RbTl3In4Se4 (Cm)

RbTl3In4Se4 was derived from KInSe (Cmcm; itself a constructed crystal) by replacing K by Rb, then replacing 75% of the Rb by Tl in an ordered pattern.

How was it computed?
We optimised the atoms and lattice with plane-wave PBEsol in our DFT code, keeping the symmetry. For comparison we relaxed it with the hybrid HSE06 (our DFT code).

Computing times, on virtual CPUs of a shared AMD EPYC server
Method | k-points | One run
PBEsol (our DFT code) | 4×4×3 | 73 s on 1 CPU
HSE06 (our DFT code) | 3×3×2 | 75 s on 2 CPUs
One run is the wall time to compute the 12-atom cell from scratch, at fixed geometry with those k-points, plus any analysis of its bands, orbitals and charges, which differs between methods. Semilocal runs correct the energies, forces and stresses of HSE06 (our DFT code) for a coarse k-mesh, and a single run's time leaves them out.

Where are the atoms?
data_RbTl3In4Se4
_symmetry_space_group_name_H-M 'Cm'
_symmetry_Int_Tables_number 8
_cell_length_a 7.89
_cell_length_b 10.609
_cell_length_c 8.941
_cell_angle_alpha 90
_cell_angle_beta 102.45
_cell_angle_gamma 90
loop_
_atom_site_label
_atom_site_fract_x
_atom_site_fract_y
_atom_site_fract_z
Tl1 0.9534 0 0.3332
Rb1 0.4413 0 0.3642
Tl2 0.2881 0.255 0.6607
Se1 0.0529 0 0.7078
Se2 0.5686 0 0.7379
Se3 0.1961 0.2649 0.2728
In1 0.8788 0 0.9391
In2 0.3482 0 0.9293
In3 0.3942 0.2485 0.0608

What does the calculation predict?
Property | PBEsol | HSE06
Formation energy (eV/atom) | −0.428 | −0.535
Volume per atom (Å³) | 30.45 | 32.33

It has no band gap in PBEsol. PBEsol in the program VASP has no result, as its relaxation didn't settle in 14 steps. SOGGA in the program VASP has no result, as its relaxation didn't settle in 14 steps.

What is known of its stability?
At 0 K, PBEsol finds it unstable, with imaginary vibration at the zone centre (down to 29i cm⁻¹).